Relaxed structures: P63mc ZnO(0001)A on P-3m1 HfSe2(0001)

4 cells of ZnO(0001)A on 3 of HfSe2(0001), with [2-1-10] along [1-100]; the film is strained by +0.6% and +0.6% in the plane and −0.6% along its normal. The learned potential PET-MAD placed the film on the substrate, for up to three pairs of terminations. DFT then relaxed up to 6 Å on each side of the interface, with the rest of the substrate held and the rest of the film rigid, and the same atoms of each slab alone.

The interface (12 Hf, 36 O, 24 Se and 36 Zn atoms), relaxed in r2SCAN+rVV10:
108
Lattice="0 6.5034 0 -5.6322 -3.2517 0 0 0 60.48" pbc="T T F"
Se -3.757 -2.169 7.539
Se -1.88 1.083 7.539
Se -0.003 4.334 7.539
Hf -3.759 -0.006 9.093
Hf -1.881 3.245 9.093
Hf -0.004 6.497 9.093
Se -1.879 -1.082 10.644
Se -3.756 2.17 10.644
Se -0.002 2.17 10.644
Se -3.755 -2.168 13.751
Se -1.877 1.084 13.751
Se 0 4.336 13.751
Hf -3.755 0 15.306
Hf 0 0 15.306
Hf -1.877 3.252 15.306
Se -1.877 -1.084 16.861
Se -3.755 2.168 16.861
Se 0 2.168 16.861
Se -3.755 -2.168 19.941
Se -1.877 1.084 19.941
Se 0 4.336 19.941
Hf -3.755 0 21.496
Hf 0 0 21.496
Hf -1.877 3.252 21.496
Se -1.877 -1.084 23.051
Se -3.755 2.168 23.051
Se 0 2.168 23.051
Se -3.772 -1.976 26.175
Se -5.498 1.015 26.176
Se -2.045 1.018 26.175
Hf -0.022 0.018 27.446
Hf -1.896 3.275 27.45
Hf -3.772 0.02 28.308
Se -0.414 1.949 29.211
Se -3.769 2.65 29.211
Se -1.496 5.21 29.21
O -3.782 0.025 30.135
Zn -0.906 1.693 31.681
Zn -3.765 3.202 31.681
Zn -1.028 4.924 31.679
Zn -3.778 0.022 31.994
O -0.022 0.021 32.284
O -2.746 1.664 32.389
O -0.084 3.345 32.389
O -2.87 4.811 32.388
Zn -0.024 0.022 34.282
Zn -2.846 -1.636 34.358
Zn -2.809 1.659 34.358
Zn -0.049 3.295 34.358
O -3.779 0.022 34.92
O -0.935 1.642 34.944
O -3.797 3.253 34.944
O -0.971 4.927 34.944
Zn -3.779 0.023 36.914
Zn -0.963 1.648 36.914
Zn -3.779 3.274 36.914
Zn -0.963 4.9 36.914
O -2.841 -1.603 37.518
O -0.025 0.023 37.518
O -2.841 1.648 37.518
O -0.025 3.274 37.518
Zn -2.841 -1.603 39.499
Zn -0.025 0.022 39.499
Zn -2.841 1.648 39.499
Zn -0.025 3.274 39.499
O -3.779 0.022 40.104
O -0.963 1.648 40.104
O -3.779 3.274 40.104
O -0.963 4.9 40.104
Zn -3.779 0.023 42.084
Zn -0.963 1.648 42.084
Zn -3.779 3.274 42.084
Zn -0.963 4.9 42.084
O -2.841 -1.603 42.688
O -0.025 0.023 42.688
O -2.841 1.648 42.688
O -0.025 3.274 42.688
Zn -2.841 -1.603 44.668
Zn -0.025 0.022 44.668
Zn -2.841 1.648 44.668
Zn -0.025 3.274 44.668
O -3.779 0.022 45.274
O -0.963 1.648 45.274
O -3.779 3.274 45.274
O -0.963 4.9 45.274
Zn -3.779 0.023 47.253
Zn -0.963 1.648 47.253
Zn -3.779 3.274 47.253
Zn -0.963 4.9 47.253
O -2.841 -1.603 47.858
O -0.025 0.023 47.858
O -2.841 1.648 47.858
O -0.025 3.274 47.858
Zn -2.852 -1.623 49.83
Zn -0.003 0.022 49.832
Zn -2.852 1.667 49.831
Zn -0.027 3.271 49.828
O -3.779 3.275 50.412
O -3.792 0.023 50.45
O -0.958 1.658 50.455
O -0.956 4.889 50.451
Zn -3.496 0.022 52.39
Zn -1.107 1.402 52.397
Zn -1.104 5.145 52.391
Zn -3.779 3.276 52.463
O -5.624 -3.228 52.949
O -2.856 -1.632 52.954
O -2.86 1.678 52.952

The strained slab of P63mc ZnO(0001)A alone (36 O and 36 Zn atoms), relaxed in r2SCAN+rVV10:
72
Lattice="0 6.5034 0 -5.6322 -3.2517 0 0 0 35.84" pbc="T T F"
O -1.905 0.026 6.713
Zn -3.598 0.026 7.749
Zn -1.059 1.492 7.749
Zn -1.059 5.064 7.749
O -0.028 3.278 8.158
Zn -3.783 3.278 8.395
O -5.631 -3.226 8.627
O -2.859 -1.625 8.627
O -2.858 1.677 8.627
Zn -0.028 3.276 10.233
Zn -2.827 -1.572 10.578
Zn -0.062 0.024 10.579
Zn -2.827 1.621 10.578
O -3.842 0.024 11.093
O -0.937 1.702 11.093
O -3.783 3.276 11.122
O -0.936 4.849 11.093
Zn -3.782 0.022 13.073
Zn -0.966 1.648 13.073
Zn -3.782 3.274 13.073
Zn -0.966 4.9 13.073
O -2.844 -1.604 13.677
O -0.028 0.022 13.677
O -2.844 1.648 13.677
O -0.028 3.274 13.677
Zn -2.844 -1.604 15.657
Zn -0.028 0.022 15.657
Zn -2.844 1.648 15.657
Zn -0.028 3.274 15.657
O -3.783 0.022 16.263
O -0.967 1.648 16.263
O -3.783 3.273 16.263
O -0.967 4.899 16.263
Zn -3.782 0.022 18.242
Zn -0.966 1.648 18.242
Zn -3.782 3.274 18.242
Zn -0.966 4.9 18.242
O -2.844 -1.604 18.847
O -0.028 0.022 18.847
O -2.844 1.648 18.847
O -0.028 3.274 18.847
Zn -2.844 -1.604 20.827
Zn -0.028 0.022 20.827
Zn -2.844 1.648 20.827
Zn -0.028 3.274 20.827
O -3.783 0.022 21.433
O -0.967 1.648 21.433
O -3.783 3.273 21.433
O -0.967 4.899 21.433
Zn -3.782 0.022 23.412
Zn -0.966 1.648 23.412
Zn -3.782 3.274 23.412
Zn -0.966 4.9 23.412
O -2.844 -1.604 24.016
O -0.028 0.022 24.016
O -2.844 1.648 24.016
O -0.028 3.274 24.016
Zn -2.855 -1.624 25.989
Zn -0.006 0.021 25.991
Zn -2.856 1.666 25.99
Zn -0.03 3.271 25.986
O -3.795 0.022 26.609
O -0.961 1.657 26.614
O -3.782 3.274 26.571
O -0.96 4.888 26.61
Zn -3.499 0.022 28.549
Zn -1.107 5.145 28.549
Zn -1.11 1.401 28.556
Zn -3.782 3.275 28.621
O -5.627 -3.229 29.108
O -2.859 -1.632 29.112
O -2.863 1.678 29.111

The interface (12 Hf, 36 O, 24 Se and 36 Zn atoms), relaxed in r2SCAN+rVV10:
108
Lattice="0 6.5034 0 -5.6322 -3.2517 0 0 0 60.48" pbc="T T F"
Se -3.757 -2.169 7.102
Se -1.88 1.083 7.102
Se -0.003 4.334 7.102
Hf -3.759 -0.006 8.656
Hf -1.881 3.245 8.656
Hf -0.004 6.497 8.656
Se -1.879 -1.082 10.207
Se -3.756 2.17 10.207
Se -0.002 2.17 10.207
Se -3.755 -2.168 13.314
Se -1.877 1.084 13.314
Se 0 4.336 13.314
Hf -3.755 0 14.869
Hf 0 0 14.869
Hf -1.877 3.252 14.869
Se -1.877 -1.084 16.424
Se -3.755 2.168 16.424
Se 0 2.168 16.424
Se -3.755 -2.168 19.504
Se -1.877 1.084 19.504
Se 0 4.336 19.504
Hf -3.755 0 21.059
Hf 0 0 21.059
Hf -1.877 3.252 21.059
Se -1.877 -1.084 22.614
Se -3.755 2.168 22.614
Se 0 2.168 22.614
Se -1.869 1.104 25.697
Se -3.743 4.328 25.697
Se -0.014 4.34 25.697
Hf -5.63 -3.246 27.247
Hf -3.753 0.005 27.219
Hf -1.875 3.257 27.277
Se -5.616 -1.077 28.814
Se -1.883 -1.067 28.814
Se -3.758 2.16 28.813
Zn -4.825 -1.559 31.499
Zn -1.833 -0.154 31.497
Zn -4.548 1.738 31.497
O -3.735 0.009 31.806
O -1.024 1.519 31.823
O -3.777 3.41 31.823
O -0.768 4.849 31.821
Zn -0.984 1.643 33.76
Zn -3.693 3.309 33.76
Zn -0.896 4.822 33.758
Zn -3.735 0.007 33.87
O -4.713 -1.602 34.403
O -1.854 -0.037 34.403
O -4.64 1.657 34.403
O -1.857 3.257 34.438
Zn -4.674 -1.621 36.381
Zn -1.858 0.005 36.381
Zn -4.674 1.631 36.381
Zn -1.858 3.257 36.381
O -3.735 0.005 36.985
O -0.919 1.631 36.985
O -3.735 3.257 36.985
O -0.919 4.883 36.985
Zn -3.736 0.005 38.965
Zn -0.919 1.631 38.965
Zn -3.736 3.257 38.965
Zn -0.919 4.883 38.965
O -4.674 -1.621 39.571
O -1.858 0.005 39.571
O -4.674 1.631 39.571
O -1.858 3.257 39.571
Zn -4.674 -1.621 41.551
Zn -1.858 0.005 41.551
Zn -4.674 1.631 41.551
Zn -1.858 3.257 41.551
O -3.735 0.005 42.155
O -0.919 1.631 42.155
O -3.735 3.257 42.155
O -0.919 4.883 42.155
Zn -3.736 0.005 44.135
Zn -0.919 1.631 44.135
Zn -3.736 3.257 44.135
Zn -0.919 4.883 44.135
O -4.674 -1.621 44.741
O -1.858 0.005 44.741
O -4.674 1.631 44.741
O -1.858 3.257 44.741
Zn -4.674 -1.621 46.72
Zn -1.858 0.005 46.72
Zn -4.674 1.631 46.72
Zn -1.858 3.257 46.72
O -3.735 0.005 47.324
O -0.919 1.631 47.324
O -3.735 3.257 47.324
O -0.919 4.883 47.324
Zn -3.736 0.004 49.266
Zn -0.94 1.664 49.31
Zn -3.695 3.255 49.31
Zn -0.939 4.846 49.31
O -4.675 -1.621 49.842
O -1.856 0.005 49.842
O -4.674 1.632 49.841
O -1.857 3.256 50.084
Zn -4.609 -1.506 51.787
Zn -1.989 0.005 51.789
Zn -4.608 1.518 51.787
Zn -1.858 3.256 52.153
O -3.737 0.005 52.46
O -0.864 1.536 52.546
O -3.846 3.257 52.548
O -0.865 4.981 52.548
Zn -5.611 3.259 53.37

The strained slab of P63mc ZnO(0001)A alone (36 O and 36 Zn atoms), relaxed in r2SCAN+rVV10:
72
Lattice="0 6.5034 0 -5.6322 -3.2517 0 0 0 35.84" pbc="T T F"
Zn -4.692 -1.65 7.023
Zn -1.821 0.006 7.022
Zn -4.691 1.664 7.023
O -3.735 0.007 7.255
O -0.908 1.613 7.271
O -3.757 3.259 7.272
O -0.907 4.903 7.27
Zn -0.944 1.673 9.215
Zn -3.685 3.256 9.215
Zn -0.945 4.838 9.213
Zn -3.735 0.005 9.342
O -4.677 -1.626 9.863
O -1.853 0.004 9.863
O -4.677 1.634 9.863
O -1.858 3.256 9.906
Zn -4.674 -1.624 11.845
Zn -1.858 0.001 11.845
Zn -4.674 1.627 11.845
Zn -1.858 3.253 11.845
O -3.736 0.001 12.449
O -0.92 1.627 12.449
O -3.736 3.253 12.449
O -0.92 4.879 12.449
Zn -3.736 0.001 14.429
Zn -0.92 1.627 14.429
Zn -3.736 3.253 14.429
Zn -0.92 4.879 14.429
O -4.674 -1.625 15.035
O -1.858 0.001 15.035
O -4.674 1.627 15.035
O -1.858 3.253 15.035
Zn -4.674 -1.624 17.014
Zn -1.858 0.001 17.014
Zn -4.674 1.627 17.014
Zn -1.858 3.253 17.014
O -3.736 0.001 17.619
O -0.92 1.627 17.619
O -3.736 3.253 17.619
O -0.92 4.879 17.619
Zn -3.736 0.001 19.599
Zn -0.92 1.627 19.599
Zn -3.736 3.253 19.599
Zn -0.92 4.879 19.599
O -4.674 -1.625 20.205
O -1.858 0.001 20.205
O -4.674 1.627 20.205
O -1.858 3.253 20.205
Zn -4.674 -1.624 22.184
Zn -1.858 0.001 22.184
Zn -4.674 1.627 22.184
Zn -1.858 3.253 22.184
O -3.736 0.001 22.788
O -0.92 1.627 22.788
O -3.736 3.253 22.788
O -0.92 4.879 22.788
Zn -3.736 0 24.73
Zn -0.94 1.66 24.774
Zn -3.695 3.252 24.774
Zn -0.94 4.843 24.774
O -4.675 -1.625 25.305
O -1.856 0.001 25.305
O -4.674 1.628 25.305
O -1.857 3.252 25.548
Zn -4.61 -1.51 27.251
Zn -1.99 0.001 27.253
Zn -4.609 1.514 27.251
Zn -1.858 3.252 27.617
O -3.737 0.001 27.924
O -0.864 1.533 28.01
O -3.847 3.254 28.012
O -0.866 4.977 28.012
Zn -5.611 3.255 28.834
